Relaxed structures: Fm-3m Li2O(111) on Fd-3m MgAl2O4(111)

6 cells of Li2O(111) on 2 of MgAl2O4(111), with [1-21] along [1-10]; the film is strained by +2.0% and +2.0% in the plane and −0.8% along its normal. The learned potential PET-MAD placed the film on the substrate, for up to three pairs of terminations. DFT then relaxed up to 6 Å on each side of the interface, with the rest of the substrate held and the rest of the film rigid, and the same atoms of each slab alone.

The strained slab of Fm-3m Li2O(111) alone (84 Li and 42 O atoms), relaxed in r2SCAN+rVV10:
126
Lattice="-2.8502 4.9368 0 -8.5507 -4.9368 0 0 0 30.24" pbc="T T F"
Li -7.739 -3.147 6.702
Li -4.888 -1.502 6.702
Li -7.739 0.144 6.702
Li -2.038 0.144 6.702
Li -4.888 1.789 6.702
Li -2.038 3.435 6.702
O -5.838 -3.147 7.314
O -8.688 -1.502 7.314
O -2.988 -1.502 7.314
O -5.838 0.144 7.314
O -0.138 0.144 7.314
O -2.988 1.79 7.314
Li -6.79 -1.501 7.966
Li -9.64 0.144 7.966
Li -3.939 0.144 7.966
Li -6.79 1.79 7.966
Li -1.089 1.79 7.966
Li -3.939 3.436 7.966
Li -5.839 -3.146 9.265
Li -8.69 -1.5 9.265
Li -2.989 -1.5 9.265
Li -5.839 0.146 9.265
Li -0.139 0.145 9.265
Li -2.989 1.791 9.265
O -6.788 -1.499 9.913
O -9.639 0.147 9.913
O -3.938 0.147 9.913
O -6.788 1.792 9.913
O -1.088 1.792 9.913
O -3.938 3.438 9.913
Li -7.74 -3.145 10.556
Li -4.89 -1.499 10.556
Li -7.74 0.146 10.556
Li -2.04 0.146 10.556
Li -4.89 1.792 10.556
Li -2.04 3.437 10.556
Li -6.79 -1.498 11.85
Li -9.64 0.148 11.85
Li -3.94 0.148 11.85
Li -6.79 1.793 11.85
Li -1.09 1.793 11.85
Li -3.94 3.439 11.85
O -7.74 -3.143 12.504
O -4.89 -1.498 12.504
O -7.74 0.148 12.504
O -2.04 0.148 12.504
O -4.89 1.793 12.504
O -2.04 3.439 12.504
Li -5.84 -3.143 13.158
Li -8.69 -1.498 13.158
Li -2.99 -1.498 13.158
Li -5.84 0.148 13.158
Li -0.139 0.148 13.158
Li -2.99 1.793 13.158
Li -7.74 -3.143 14.466
Li -4.89 -1.498 14.466
Li -7.74 0.148 14.466
Li -2.04 0.148 14.466
Li -4.89 1.793 14.466
Li -2.04 3.439 14.466
O -5.84 -3.143 15.12
O -8.69 -1.498 15.12
O -2.99 -1.498 15.12
O -5.84 0.148 15.12
O -0.139 0.148 15.12
O -2.99 1.793 15.12
Li -6.79 -1.498 15.774
Li -9.64 0.148 15.774
Li -3.94 0.148 15.774
Li -6.79 1.793 15.774
Li -1.09 1.793 15.774
Li -3.94 3.439 15.774
Li -5.84 -3.143 17.081
Li -8.69 -1.498 17.081
Li -2.99 -1.498 17.081
Li -5.84 0.148 17.081
Li -0.139 0.148 17.081
Li -2.99 1.793 17.081
O -6.79 -1.498 17.735
O -9.64 0.148 17.735
O -3.94 0.148 17.735
O -6.79 1.793 17.735
O -1.09 1.793 17.735
O -3.94 3.439 17.735
Li -7.74 -3.143 18.389
Li -4.89 -1.498 18.389
Li -7.74 0.148 18.389
Li -2.04 0.148 18.389
Li -4.89 1.793 18.389
Li -2.04 3.439 18.389
Li -6.789 -1.499 19.685
Li -9.639 0.147 19.685
Li -3.939 0.147 19.685
Li -6.789 1.792 19.685
Li -1.089 1.792 19.685
Li -3.939 3.438 19.685
O -7.736 -3.144 20.327
O -4.885 -1.498 20.327
O -7.736 0.147 20.327
O -2.035 0.147 20.327
O -4.885 1.793 20.327
O -2.035 3.439 20.327
Li -5.841 -3.145 20.974
Li -8.692 -1.5 20.974
Li -2.991 -1.5 20.974
Li -5.841 0.146 20.974
Li -0.141 0.146 20.974
Li -2.991 1.792 20.974
Li -7.738 -3.142 22.275
Li -4.887 -1.496 22.275
Li -7.737 0.15 22.275
Li -2.037 0.15 22.275
Li -4.887 1.795 22.275
Li -2.037 3.441 22.275
O -5.839 -3.144 22.926
O -8.689 -1.499 22.926
O -2.989 -1.499 22.926
O -5.839 0.147 22.926
O -0.138 0.147 22.926
O -2.989 1.792 22.926
Li -6.792 -1.499 23.538
Li -9.642 0.147 23.538
Li -3.941 0.147 23.538
Li -6.792 1.793 23.538
Li -1.091 1.792 23.538
Li -3.941 3.438 23.538
